Relaxed structures from a DFT study of interstitial H in amorphous In-Ga-Zn oxide (In:Ga:Zn = 3:2:1)

They can include metastable forms and reference structures, such as a clean host or a free molecule. Learned potentials proposed many of the starting structures, and made any amorphous part.

A periodic cell (Ga24HIn36O102Zn12, charge -1), relaxed in HSE06:
175
Lattice="13.0751 0 0 0 13.0751 0 0 0 13.0751" pbc="T T T"
In 7.7 7.401 0.278
Zn 0.192 7.2 0.449
O 11.812 0.326 0.486
O 6.15 2.7 0.477
O 1.757 11.87 0.643
In 8.127 1.819 0.75
In 12.36 2.293 0.798
In 9.279 4.725 0.833
O 4.127 6.097 0.835
O 1.21 1.315 0.895
Zn 2.264 3.022 0.873
O 5.944 8.615 0.877
O 10.423 11.103 0.931
O 0.467 3.99 1.049
O 7.286 5.5 0.996
In 6.846 11.955 1.055
O 3.129 9.077 1.275
In 5.538 4.549 1.383
O 3.822 0.182 1.615
Ga 4.455 7.762 1.553
Ga 9.419 9.61 1.6
In 12.318 9.876 1.556
O 10.937 8.381 1.716
H 12.955 11.425 1.683
O 9.464 0.845 2.047
Zn 4.994 1.598 1.966
Ga 2.013 0.068 2.119
O 6.763 0.654 2.149
O 3.882 3.342 2.113
O 0.479 6.804 2.315
O 8.423 8.058 2.328
O 7.918 10.77 2.295
O 8.531 3.352 2.431
O 10.796 5.097 2.353
In 10.91 12.509 2.436
Ga 3.311 10.33 2.663
In 12.947 4.83 2.818
O 5.137 10.67 2.913
O 12.084 2.582 2.965
In 6.712 9.099 3.014
In 10.141 6.97 3.127
O 5.296 7.571 3.243
O 12.767 12.85 3.226
Zn 10.298 3.352 3.317
O 2.324 11.701 3.382
O 5.67 4.728 3.546
O 10.264 10.286 3.48
O 1.751 1.334 3.558
In 8.242 0.935 3.719
O 1.748 4.445 3.711
O 0.009 9.607 3.666
Zn 7.62 4.436 3.783
In 1.236 7.87 3.815
Ga 3.58 4.244 3.85
O 2.917 9.06 3.963
Ga 13.021 1.408 4.14
Zn 8.658 11.159 4.202
O 8.843 5.822 4.315
O 4.758 0.786 4.354
O 9.896 12.809 4.401
In 5.416 11.903 4.522
Ga 5.39 6.331 4.63
Ga 11.432 9.434 4.583
In 0.598 11.498 4.649
Ga 3.028 1.304 4.805
O 11.246 7.654 4.834
O 7.476 2.521 4.877
O 7.407 9.758 4.883
O 12.28 4.978 4.997
O 3.696 5.789 5.008
O 7.292 12.56 4.997
O 10.287 2.713 5.183
O 3.703 2.985 5.242
Zn 1.258 4.271 5.507
O 12.753 0.092 5.733
O 0.235 2.558 5.668
O 1.251 7.349 5.742
Ga 3.044 9.609 5.705
In 5.595 2.152 5.784
O 11.864 10.598 5.949
Ga 11.713 3.511 6.014
O 6.55 6.268 6.011
O 4.306 11.007 6.011
O 1.513 10.431 6.226
In 10.815 12.514 6.237
O 2.438 0.435 6.279
Ga 8.748 2.679 6.268
In 8.67 6.367 6.303
In 12.461 6.58 6.396
O 3.962 8.309 6.576
Ga 8.084 9.733 6.587
O 8.703 4.329 6.918
O 9.202 11.231 6.942
Zn 0.749 1.072 7.039
In 2.895 6.473 6.972
O 9.035 8.296 6.98
O 5.654 0.398 7.202
O 8.919 1.095 7.153
O 1.139 5.135 7.199
In 7.526 12.543 7.231
O 6.187 3.091 7.473
O 10.589 6.278 7.519
In 3.694 12.484 7.522
Zn 6.259 5.082 7.65
In 0.006 10.037 7.639
O 6.774 10.536 7.605
O 11.632 3.716 7.807
In 5.044 9.527 7.825
O 12.763 7.946 8.005
O 4.376 5.41 8.095
O 11.055 12.948 8.295
In 10.532 8.072 8.599
In 9.747 4.601 8.695
O 7.727 5.935 8.733
O 3.56 10.733 8.654
O 0.532 1.703 8.81
In 0.449 3.861 8.764
O 0.792 11.684 8.797
O 2.564 7.359 8.942
O 11.372 10.003 8.884
In 5.555 1.751 8.957
Zn 9.939 11.306 8.962
O 3.691 0.77 9.053
Ga 9.684 1.015 9.056
O 5.595 8.024 9.117
O 8.399 12.664 9.318
O 2.427 3.539 9.449
O 9.358 2.711 9.53
Ga 3.956 4.499 9.621
Ga 7.271 7.371 9.725
In 12.6 0.101 9.846
O 8.804 8.456 9.786
Ga 2.099 10.831 9.787
In 0.691 7.254 9.858
Ga 4.061 7.458 9.996
O 5.197 3.328 10.25
O 0.321 5.271 10.279
O 1.008 9.342 10.303
In 2.404 1.716 10.358
O 10.388 4.955 10.572
O 11.566 7.754 10.585
O 10.704 0.739 10.728
O 6.258 0.823 10.685
O 4.123 5.853 10.905
O 7.076 10.686 10.896
Ga 7.374 12.519 10.904
In 12.062 9.782 11.018
O 10.003 10.77 10.971
O 1.038 0.493 11.228
Zn 10.513 2.962 11.159
Ga 8.59 9.617 11.204
O 3.95 8.648 11.405
O 2.783 11.094 11.436
O 6.846 7.802 11.47
Ga 10.883 6.334 11.606
O 12.412 11.713 11.612
Zn 5.371 2.225 11.836
O 12.375 2.983 11.867
In 5.66 9.556 12.012
O 3.612 1.457 12.06
Ga 0.313 4.516 12.089
O 1.757 7.147 12.204
O 2.217 4.228 12.334
In 10.392 12.414 12.29
Ga 3.033 5.854 12.393
In 2.145 9.288 12.364
O 8.178 12.91 12.607
O 12.243 5.846 12.712
In 3.551 12.579 12.696
O 9.507 6.458 12.818
Ga 0.437 12.809 12.803
O 9.599 2.953 12.926
O 0.068 9.093 12.894
O 5.343 11.456 12.885
O 8.555 9.31 12.994

A periodic cell (Ga24HIn36O102Zn12, charge -1), relaxed in r2SCAN:
175
Lattice="13.0751 0 0 0 13.0751 0 0 0 13.0751" pbc="T T T"
O 6.511 3.033 0.066
In 7.765 7.403 0.367
O 11.692 0.402 0.47
In 8.188 1.914 0.597
In 12.261 2.372 0.705
Zn 2.352 2.823 0.686
Zn 12.628 7.373 0.742
O 1.131 1.212 0.816
O 4.191 6.078 0.837
O 10.708 11.072 0.845
In 9.391 4.745 0.875
O 5.988 8.583 0.942
O 0.979 11.604 0.94
O 0.531 3.927 1.001
In 7.077 12.138 1.027
In 5.601 4.464 1.32
O 7.433 5.523 1.316
O 3.187 9.107 1.299
In 12.553 10.222 1.548
O 3.509 12.997 1.526
Ga 4.458 7.742 1.623
Ga 9.583 9.665 1.61
O 9.077 0.417 1.797
O 11.15 8.431 1.759
O 6.568 0.868 1.991
O 3.964 3.14 2.029
O 7.965 10.792 2.244
Ga 1.687 12.985 2.153
Zn 4.681 1.246 2.276
O 0.525 6.779 2.311
O 10.885 5.137 2.369
O 8.58 8.145 2.403
In 10.857 12.63 2.42
O 8.628 3.197 2.499
In -0.001 4.8 2.785
Ga 3.306 10.317 2.775
O 12.032 2.561 2.941
In 6.747 9.135 2.978
O 5.12 10.625 3.004
O 12.806 12.807 3.12
In 10.296 7.026 3.192
O 5.32 7.575 3.298
O 10.338 10.584 3.336
O 1.713 1.326 3.506
Zn 10.358 3.524 3.451
O 5.627 4.691 3.486
O 2.286 11.691 3.476
In 8.136 1.114 3.568
O 12.991 9.869 3.568
O 1.835 4.333 3.674
Zn 7.627 4.528 3.679
Ga 3.664 4.125 3.801
In 0.881 7.988 3.878
O 2.763 8.99 3.95
Ga 12.996 1.438 4.107
Zn 8.648 11.324 4.109
O 9.87 0.002 4.321
O 4.702 0.58 4.277
O 8.973 5.806 4.305
Ga 5.348 6.298 4.644
O 11.749 7.741 4.678
Ga 11.208 9.574 4.668
In 5.514 11.671 4.739
Ga 2.987 1.153 4.76
In 0.604 11.547 4.782
O 7.433 2.616 4.863
O 7.288 9.981 4.854
O 12.367 5.04 4.99
O 7.298 12.711 4.95
O 3.706 5.642 5.059
O 3.722 2.829 5.184
O 10.304 2.835 5.256
H 9.725 9.153 5.276
Zn 1.358 4.295 5.483
O 12.681 0.227 5.651
In 5.595 2.007 5.736
O 0.269 2.631 5.654
O 1.414 7.554 5.826
Ga 2.892 9.309 5.751
Ga 11.767 3.605 6.048
O 6.578 6.132 5.952
O 11.92 10.737 5.957
O 4.21 10.846 6.105
O 2.3 0.315 6.216
In 10.746 12.668 6.195
Ga 8.706 2.721 6.259
In 8.656 6.396 6.282
O 1.556 10.428 6.338
In 12.601 6.625 6.453
Ga 8.178 9.751 6.489
O 4.093 8.196 6.557
O 8.602 4.363 6.948
O 9.232 11.29 6.906
Zn 0.72 1.177 7
In 2.996 6.414 7.013
O 5.535 0.27 7.139
O 8.963 1.116 7.113
O 1.165 5.173 7.177
In 7.515 12.574 7.215
O 8.695 8.228 7.274
O 6.243 2.929 7.45
O 10.59 6.342 7.423
O 6.815 10.573 7.519
In 3.477 12.333 7.534
Zn 6.365 4.936 7.64
In 0.02 10.056 7.698
O 11.621 3.795 7.84
In 5.085 9.539 7.803
O 4.486 5.338 8.066
O 12.793 7.954 8.085
O 11.067 12.98 8.281
In 10.534 8.062 8.632
In 9.676 4.652 8.712
O 0.534 1.761 8.786
In 0.432 3.923 8.801
O 3.62 10.698 8.845
O 0.888 11.721 8.82
In 5.431 1.631 8.895
O 7.707 5.834 8.869
O 11.353 10.017 8.88
Zn 9.943 11.341 8.914
O 3.539 0.717 9.025
Ga 9.691 1.065 9.043
O 2.643 7.353 8.964
O 5.656 8.06 9.157
O 8.38 12.715 9.286
O 2.439 3.615 9.418
O 9.323 2.747 9.551
Ga 4.007 4.532 9.622
In 12.639 0.134 9.795
Ga 7.291 7.336 9.787
Ga 2.132 10.88 9.938
In 0.792 7.292 9.969
Ga 4.119 7.518 10.049
O 8.901 8.301 9.965
O 5.157 3.24 10.171
O 0.306 5.32 10.313
In 2.391 1.812 10.372
O 1.024 9.405 10.372
O 10.423 4.957 10.567
O 11.614 7.779 10.619
O 6.02 0.64 10.673
O 10.748 0.84 10.692
Ga 7.31 12.466 10.827
O 4.229 5.873 10.915
O 7.112 10.62 10.857
O 9.989 10.808 10.932
Zn 10.63 2.983 11.098
In 12.051 9.811 11.059
O 1.107 0.472 11.203
Ga 8.639 9.595 11.238
O 3.967 8.753 11.42
O 12.38 11.79 11.53
Ga 10.912 6.344 11.582
O 6.853 7.765 11.559
O 12.508 3.021 11.748
O 2.641 11.181 11.688
Zn 5.428 2.257 11.793
Ga 0.385 4.59 12.124
O 1.797 7.127 12.063
In 5.719 9.559 12.088
O 3.612 1.603 12.158
In 10.372 12.473 12.217
O 2.288 4.224 12.297
Ga 3.082 5.867 12.385
O 8.218 12.994 12.418
In 2.129 9.198 12.458
In 3.767 12.654 12.587
O 12.231 5.861 12.762
O 9.547 6.469 12.832
Ga 0.366 12.86 12.758
O 0.027 9.115 12.947
O 5.519 11.532 12.887
O 9.934 2.947 13.049
O 8.654 9.325 13.04

A periodic cell (Ga24HIn36O102Zn12, charge -1), relaxed in HSE06:
175
Lattice="13.0751 0 0 0 13.0751 0 0 0 13.0751" pbc="T T T"
O 6.479 3.008 0.11
In 7.779 7.405 0.358
O 11.689 0.409 0.455
In 8.177 1.927 0.633
In 12.259 2.366 0.733
O 1.13 1.232 0.827
Zn 2.281 2.904 0.814
O 4.2 6.077 0.834
Zn 12.629 7.385 0.768
O 10.716 11.081 0.844
In 9.389 4.754 0.888
O 5.997 8.579 0.93
O 0.969 11.628 0.928
In 7.085 12.138 1.008
O 0.481 3.942 1.057
In 5.602 4.473 1.325
O 7.43 5.525 1.283
O 3.19 9.091 1.298
In 12.554 10.236 1.531
O 3.505 13.01 1.528
Ga 4.474 7.74 1.613
Ga 9.591 9.665 1.602
O 9.088 0.448 1.821
O 11.142 8.435 1.767
O 6.576 0.842 2
O 3.955 3.163 2.056
Ga 1.687 12.983 2.146
O 7.956 10.796 2.227
Zn 4.688 1.255 2.269
O 0.526 6.794 2.341
O 10.87 5.148 2.389
O 8.576 8.151 2.39
In 10.847 12.63 2.417
O 8.624 3.21 2.51
In 13.062 4.838 2.825
Ga 3.297 10.292 2.771
O 12.005 2.512 2.944
In 6.753 9.136 2.964
O 5.106 10.603 3.012
O 12.789 12.791 3.111
In 10.278 7.037 3.203
O 5.33 7.581 3.289
O 10.341 10.595 3.317
O 1.707 1.294 3.524
Zn 10.364 3.501 3.451
O 5.645 4.702 3.479
O 12.982 9.853 3.539
O 2.267 11.663 3.451
In 8.137 1.092 3.586
O 1.823 4.325 3.689
Zn 7.639 4.538 3.676
Ga 3.655 4.14 3.818
In 0.879 7.994 3.911
O 2.76 8.991 3.975
Ga 12.989 1.411 4.108
Zn 8.651 11.302 4.106
O 4.706 0.585 4.284
O 8.95 5.842 4.316
O 9.874 13.065 4.334
Ga 5.362 6.297 4.627
Ga 11.193 9.554 4.641
O 11.743 7.728 4.673
In 0.582 11.515 4.744
In 5.519 11.684 4.701
Ga 2.992 1.156 4.767
O 7.281 9.97 4.841
O 7.434 2.587 4.868
O 7.298 12.69 4.941
O 12.357 5.013 5.006
O 3.723 5.653 5.053
O 3.736 2.828 5.173
H 9.697 9.107 5.184
O 10.294 2.832 5.266
Zn 1.332 4.275 5.497
O 12.704 0.182 5.639
In 5.596 2.019 5.735
O 0.246 2.599 5.652
Ga 2.962 9.421 5.738
O 1.364 7.439 5.81
O 11.904 10.705 5.937
O 6.571 6.159 5.956
Ga 11.759 3.579 6.062
O 4.226 10.897 6.094
O 2.353 0.338 6.248
In 10.767 12.622 6.178
Ga 8.698 2.724 6.264
In 8.647 6.394 6.296
O 1.515 10.391 6.29
In 12.581 6.598 6.463
Ga 8.147 9.749 6.484
O 4.048 8.248 6.597
O 8.63 4.367 6.948
O 9.22 11.278 6.872
Zn 0.733 1.149 6.992
In 2.965 6.44 7.001
O 5.581 0.304 7.145
O 8.925 1.13 7.135
O 1.173 5.136 7.198
O 8.729 8.24 7.233
In 7.531 12.568 7.205
O 6.223 2.972 7.426
O 10.587 6.348 7.439
O 6.792 10.573 7.509
In 3.572 12.393 7.543
Zn 6.323 4.978 7.64
In 0.009 10.039 7.677
O 11.64 3.806 7.848
In 5.077 9.543 7.843
O 4.436 5.35 8.066
O 12.793 7.949 8.081
O 11.07 12.983 8.246
In 10.532 8.062 8.633
In 9.688 4.646 8.71
O 0.539 1.747 8.775
In 0.45 3.906 8.81
O 3.612 10.735 8.822
O 0.853 11.686 8.826
In 5.486 1.685 8.894
O 7.699 5.851 8.851
O 11.352 10.005 8.864
Zn 9.96 11.339 8.907
O 3.604 0.76 9.015
Ga 9.698 1.059 9.026
O 2.631 7.352 8.973
O 5.642 8.058 9.172
O 8.417 12.684 9.272
O 9.354 2.743 9.544
O 2.43 3.597 9.492
Ga 3.992 4.53 9.623
In 12.64 0.129 9.783
Ga 7.29 7.34 9.787
O 8.886 8.323 9.937
Ga 2.121 10.868 9.923
In 0.786 7.28 9.963
Ga 4.101 7.511 10.06
O 5.185 3.278 10.168
O 0.308 5.311 10.314
In 2.424 1.77 10.377
O 1.029 9.388 10.376
O 6.136 0.698 10.622
O 10.405 4.976 10.563
O 11.602 7.789 10.618
O 10.756 0.813 10.667
Ga 7.356 12.473 10.819
O 4.207 5.868 10.919
O 7.127 10.631 10.876
O 10.011 10.794 10.937
In 12.069 9.811 11.047
Zn 10.604 2.995 11.115
O 1.082 0.494 11.198
Ga 8.652 9.595 11.234
O 3.983 8.767 11.416
O 12.388 11.785 11.524
Ga 10.914 6.349 11.583
O 6.87 7.772 11.557
O 2.634 11.172 11.674
Zn 5.452 2.252 11.772
O 12.466 3.042 11.803
O 1.817 7.137 12.047
O 3.669 1.519 12.092
Ga 0.366 4.596 12.132
In 5.735 9.556 12.085
In 10.39 12.465 12.202
O 2.253 4.241 12.371
Ga 3.075 5.865 12.396
In 2.136 9.191 12.445
O 8.24 12.979 12.431
In 3.757 12.615 12.61
O 12.246 5.894 12.752
O 9.555 6.462 12.839
Ga 0.356 12.879 12.753
O 5.521 11.523 12.89
O 0.043 9.122 12.955
O 8.675 9.312 13.031
O 9.881 2.963 13.053

A periodic cell (Ga24HIn36O102Zn12, charge -1), relaxed in r2SCAN:
175
Lattice="13.0751 0 0 0 13.0751 0 0 0 13.0751" pbc="T T T"
O 6.566 3.124 0.051
O 9.859 2.948 0.172
In 7.814 7.407 0.207
O 11.643 0.48 0.412
In 8.037 1.699 0.663
Zn 12.647 7.449 0.666
In 12.092 2.463 0.756
O 4.155 6.143 0.763
O 6.053 8.611 0.763
O 0.983 11.654 0.826
O 1.078 1.266 0.879
Zn 2.161 2.946 0.89
O 10.652 11.241 1.131
O 0.358 3.948 1.161
In 9.21 4.684 1.196
O 3.217 9.15 1.22
In 5.523 4.485 1.271
In 6.414 11.803 1.322
O 7.278 5.674 1.39
O 3.499 12.915 1.415
Ga 4.53 7.809 1.48
Ga 9.547 9.705 1.527
In 12.543 10.321 1.515
O 6.361 0.734 1.552
O 11.175 8.537 1.593
O 3.871 3.12 1.966
Zn 4.612 1.271 2.125
Ga 1.716 12.947 2.118
O 9.147 0.966 2.244
O 8.568 8.106 2.2
O 7.98 10.795 2.193
O 0.512 6.85 2.274
In 10.906 12.968 2.419
O 10.835 5.293 2.536
Ga 3.343 10.317 2.695
O 5.22 10.671 2.831
In 12.975 4.957 2.87
O 11.957 2.128 2.992
O 8.432 3.702 3.016
In 6.883 9.045 3
In 10.359 7.323 3.119
O 12.889 12.681 3.096
O 5.295 7.672 3.227
O 5.332 4.87 3.353
O 0.072 9.84 3.395
O 2.354 11.66 3.439
O 1.831 1.258 3.529
H 11.225 2.44 3.643
O 1.755 4.261 3.675
Zn 7.329 5.164 3.719
O 10.03 9.921 3.72
Ga 3.613 4.102 3.79
In 0.917 8.031 3.867
O 2.866 8.965 3.891
O 4.797 0.44 4.101
Zn 8.712 11.329 4.075
Ga 0.093 1.243 4.184
In 8.61 1.534 4.195
Zn 9.892 4.499 4.24
O 9.014 6.268 4.401
O 10.081 12.854 4.387
Ga 5.06 6.479 4.639
Ga 3.178 1.071 4.737
O 11.783 7.739 4.727
In 0.622 11.364 4.697
In 5.682 11.62 4.684
O 10.431 2.71 4.855
O 7.242 9.925 4.88
O 7.453 12.648 4.923
O 12.226 4.913 5.032
O 3.951 2.752 5.063
O 3.559 5.601 5.117
Ga 10.927 9.337 5.188
In 5.97 2.005 5.282
Zn 1.286 4.208 5.48
O 6.565 5.885 5.562
O 12.864 0.035 5.698
O 0.266 2.5 5.674
Ga 3.068 9.376 5.652
O 1.339 7.402 5.765
Ga 11.693 3.368 6.031
O 11.984 10.593 6.024
O 4.331 10.794 6.003
O 2.518 0.304 6.238
O 1.62 10.304 6.257
In 10.893 12.498 6.257
In 12.56 6.547 6.424
In 8.535 6.625 6.417
O 4.163 8.068 6.358
O 9.691 8.667 6.445
O 9.014 4.369 6.551
Ga 8.088 9.711 6.616
O 8.981 1.129 6.884
O 5.637 0.429 7.031
Zn 0.91 1.031 7.016
In 2.868 6.419 6.989
O 9.275 11.262 6.988
In 7.596 12.617 7.15
Ga 8.285 2.82 7.178
O 1.11 5.091 7.164
O 6.437 3.039 7.291
O 7.223 8.165 7.258
Zn 6.219 5.06 7.409
O 10.587 6.393 7.49
O 6.759 10.764 7.528
In 3.753 12.316 7.497
In 5.26 9.37 7.619
In 0.182 10.027 7.733
O 11.63 3.663 7.82
O 4.451 5.402 8.032
O 12.833 7.928 8.05
O 11.114 13.041 8.302
O 7.798 5.903 8.504
In 10.709 8.191 8.55
In 9.85 4.728 8.576
O 3.672 10.588 8.69
O 0.637 1.733 8.757
In 5.51 1.67 8.793
In 0.46 3.867 8.787
O 0.972 11.778 8.751
O 8.963 2.779 8.95
O 2.554 7.336 8.917
O 11.513 10.13 8.915
Zn 9.919 11.293 8.931
O 3.668 0.672 9.018
Ga 9.732 1.097 9.015
Ga 7.33 7.585 9.227
O 5.522 8.127 9.255
O 8.461 12.78 9.269
O 2.469 3.63 9.448
O 8.884 8.674 9.43
Ga 4.039 4.542 9.59
In 12.693 0.145 9.764
Ga 2.212 10.845 9.8
O 5.266 3.291 10.046
In 0.72 7.278 9.98
Ga 3.996 7.502 10.029
O 1 9.419 10.246
In 2.472 1.777 10.31
O 0.242 5.285 10.274
O 6.191 0.774 10.59
O 10.35 4.806 10.551
O 11.485 7.743 10.617
O 10.677 1.122 10.655
O 7.169 10.718 10.803
O 4.146 5.86 10.9
O 9.997 10.806 10.926
Ga 7.405 12.547 10.851
In 12.042 9.854 11.037
Ga 8.604 9.528 11.102
O 1.119 0.537 11.204
Zn 10.607 3.022 11.308
O 7.215 7.98 11.255
O 3.932 8.675 11.451
O 2.631 11.174 11.548
O 12.317 11.906 11.496
Ga 10.827 6.242 11.593
Zn 5.536 2.307 11.728
O 12.499 3.041 11.822
In 5.741 9.531 11.83
O 3.724 1.599 12.018
O 1.722 7.176 12.012
Ga 0.339 4.618 12.113
In 10.344 12.517 12.171
O 2.173 4.287 12.43
Ga 3.005 5.912 12.38
In 2.113 9.268 12.413
O 8.332 13.057 12.423
In 3.713 12.671 12.455
O 12.226 5.906 12.727
O 5.375 11.427 12.696
O 9.472 6.223 12.841
Ga 0.342 12.987 12.754
O 0.012 9.214 12.863
O 8.879 9.25 12.9

A periodic cell (Ga24HIn36O102Zn12, charge -1), relaxed in HSE06:
175
Lattice="13.0751 0 0 0 13.0751 0 0 0 13.0751" pbc="T T T"
O 6.528 3.045 0.101
In 7.806 7.42 0.134
O 9.834 2.979 0.214
O 11.627 0.495 0.42
In 8.037 1.695 0.731
Zn 12.616 7.462 0.684
O 6.049 8.626 0.736
In 12.056 2.479 0.787
O 4.145 6.146 0.767
O 0.957 11.679 0.821
O 1.064 1.278 0.893
Zn 2.105 2.992 0.98
O 7.24 5.668 1.125
O 0.305 3.939 1.238
In 9.181 4.758 1.166
O 3.216 9.147 1.216
O 10.646 11.244 1.159
In 5.54 4.494 1.256
In 6.402 11.767 1.34
O 3.486 12.932 1.416
Ga 4.542 7.814 1.453
Ga 9.538 9.687 1.48
In 12.542 10.331 1.508
O 6.378 0.681 1.585
O 11.162 8.56 1.595
O 3.875 3.132 1.976
Zn 4.628 1.274 2.111
Ga 1.706 12.948 2.114
O 8.552 8.082 2.154
O 7.981 10.762 2.183
O 9.145 0.984 2.316
O 0.524 6.893 2.283
In 10.905 12.982 2.424
O 10.837 5.376 2.511
Ga 3.338 10.302 2.697
O 5.215 10.658 2.834
In 12.977 5.026 2.885
O 11.906 2.052 3.004
O 8.43 3.791 2.957
In 6.902 9.015 2.994
O 12.881 12.666 3.1
In 10.323 7.385 3.156
O 5.304 7.669 3.203
O 5.363 4.852 3.34
O 0.068 9.841 3.383
O 2.34 11.646 3.419
O 1.82 1.245 3.538
H 11.197 2.406 3.648
O 1.768 4.29 3.668
Ga 3.617 4.096 3.78
O 9.989 9.79 3.772
In 0.918 8.053 3.887
O 2.867 8.975 3.911
Zn 7.336 4.971 3.964
O 4.793 0.429 4.112
Zn 9.939 4.523 4.143
Zn 8.719 11.261 4.07
Ga 0.083 1.223 4.183
In 8.638 1.422 4.311
O 10.101 12.77 4.392
O 9.049 6.275 4.458
Ga 5.098 6.424 4.562
Ga 3.176 1.066 4.733
In 0.616 11.357 4.68
In 5.678 11.609 4.668
O 10.414 2.746 4.84
O 11.794 7.737 4.754
O 7.23 9.891 4.874
O 7.455 12.593 4.907
O 3.954 2.746 5.046
O 12.243 4.918 5.023
O 3.592 5.614 5.102
Ga 10.929 9.311 5.243
In 5.963 1.997 5.271
Zn 1.278 4.197 5.466
O 6.561 5.859 5.578
O 12.861 0.018 5.695
O 0.247 2.491 5.654
O 1.333 7.351 5.747
Ga 3.076 9.42 5.662
Ga 11.687 3.377 6.011
O 11.983 10.585 6.037
O 4.332 10.831 6.001
O 2.529 0.316 6.243
O 1.59 10.295 6.238
In 10.908 12.466 6.266
In 12.569 6.54 6.431
O 4.113 8.128 6.433
In 8.562 6.618 6.452
O 9.698 8.667 6.504
O 9.001 4.375 6.597
Ga 8.077 9.693 6.611
O 8.904 1.145 6.696
O 5.663 0.433 7.038
Zn 0.909 1.033 7.002
In 2.884 6.428 6.973
O 9.273 11.261 6.984
In 7.601 12.607 7.133
Ga 8.28 2.812 7.172
O 1.134 5.077 7.157
O 6.441 3.039 7.305
O 7.227 8.153 7.255
Zn 6.22 5.061 7.456
O 10.609 6.391 7.518
O 6.762 10.755 7.516
In 3.786 12.351 7.489
In 5.248 9.391 7.647
In 0.184 10.026 7.736
O 11.656 3.68 7.797
O 4.429 5.376 8.032
O 12.839 7.937 8.042
O 11.107 13.071 8.295
O 7.801 5.915 8.518
In 9.881 4.708 8.569
In 10.721 8.189 8.564
O 0.632 1.732 8.745
O 3.675 10.636 8.685
In 5.523 1.695 8.786
In 0.482 3.864 8.768
O 0.958 11.766 8.765
O 9.008 2.731 8.907
O 2.554 7.309 8.921
O 11.522 10.129 8.918
Zn 9.921 11.281 8.922
O 3.683 0.713 8.98
Ga 9.766 1.083 9.092
Ga 7.331 7.601 9.216
O 5.512 8.109 9.236
O 8.481 12.791 9.245
O 8.892 8.687 9.424
O 2.452 3.62 9.508
Ga 4.022 4.538 9.599
In 12.706 0.143 9.761
Ga 2.215 10.847 9.8
O 5.261 3.3 10.046
In 0.729 7.276 9.968
Ga 3.992 7.497 10.033
O 0.238 5.283 10.249
O 1.007 9.418 10.235
In 2.486 1.75 10.305
O 6.243 0.802 10.545
O 10.342 4.806 10.544
O 11.505 7.754 10.604
O 10.705 1.127 10.692
O 7.169 10.754 10.809
Ga 7.434 12.575 10.848
O 4.131 5.857 10.906
O 10.007 10.821 10.924
In 12.065 9.867 11.029
Ga 8.6 9.557 11.076
O 1.096 0.565 11.204
O 7.202 8.024 11.221
Zn 10.589 3.041 11.36
O 3.939 8.708 11.422
O 12.312 11.917 11.495
Ga 10.85 6.249 11.57
O 2.619 11.174 11.552
Zn 5.551 2.289 11.712
In 5.742 9.552 11.824
O 12.472 3.063 11.873
O 3.754 1.532 11.967
O 1.748 7.192 11.977
Ga 0.331 4.628 12.082
In 10.352 12.517 12.181
O 8.362 0.024 12.412
Ga 2.997 5.914 12.39
In 2.118 9.26 12.404
O 2.132 4.316 12.49
In 3.704 12.644 12.479
O 12.256 5.933 12.699
O 5.374 11.425 12.71
O 9.511 6.276 12.815
Ga 0.329 13.021 12.761
O 0.019 9.227 12.862
O 8.867 9.263 12.867
